Relaxed surfaces of MnTe4Cu4 (C2/m)

Miller indices refer to the conventional cell with roughly a = 15.5 Å, b = 4.1 Å, c = 7.1 Å, beta = 117.3°. A slab's termination, or an adsorbate's site, needn't be the most stable one. Unless it was free, the lattice is the bulk crystal's, which may come from another functional.

A (100) slab (16 Cu, 4 Mn and 16 Te atoms, net moment 17.1 μB), relaxed in r2SCAN with the first 10 atoms held:
36
Lattice="4.0345 0 0 0 14.1183 0 0 0 28.4497" pbc="T T F"
Te 0 2.375 12.55
Te 2.017 5.893 12.585
Te 0 9.434 12.55
Te 2.017 12.952 12.585
Mn 2.017 3.555 14.225
Mn 2.017 10.614 14.225
Te 2.017 1.217 15.865
Te 0 4.735 15.9
Te 2.017 8.276 15.865
Te 0 11.794 15.9
Te 0 11.666 8.554
Te 2.017 1.329 8.751
Te 0 4.824 8.772
Te 2.017 8.187 8.825
Cu 0 9.454 9.931
Cu 0 2.543 9.961
Cu 2.017 5.878 9.986
Mn 0 13.962 10.039
Cu 2.017 12.003 10.068
Cu 2.017 1.19 11.341
Cu 0 4.773 11.344
Cu 2.017 8.204 11.337
Cu 0 11.752 11.457
Cu 0 2.417 16.993
Cu 2.017 5.965 17.113
Cu 0 9.396 17.106
Cu 2.017 12.979 17.109
Mn 0 0.207 18.411
Cu 2.017 2.166 18.382
Cu 0 4.715 18.519
Cu 2.017 8.291 18.463
Cu 0 11.626 18.488
Te 2.017 5.982 19.624
Te 0 9.345 19.678
Te 2.017 12.84 19.699
Te 0 2.503 19.895

A (100) slab (8 Cu, 2 Mn and 8 Te atoms, net moment 8.9 μB), relaxed in r2SCAN with the first 7 atoms held:
18
Lattice="4.0345 0 0 0 7.0592 0 0 0 26.8098" pbc="T T F"
Cu 2.017 1.12 11.368
Cu 0 4.778 11.373
Te 0 2.375 12.55
Te 2.017 5.893 12.585
Mn 2.017 3.555 14.225
Te 2.017 1.217 15.865
Te 0 4.735 15.9
Te 0 4.711 8.499
Te 2.017 1.303 8.751
Cu 0 2.592 9.973
Cu 2.017 5.072 10.018
Mn 0 6.968 10.009
Cu 0 2.36 17.111
Cu 2.017 5.981 17.122
Cu 2.017 1.251 18.481
Cu 0 4.732 18.515
Te 2.017 5.95 19.637
Te 0 2.405 19.659
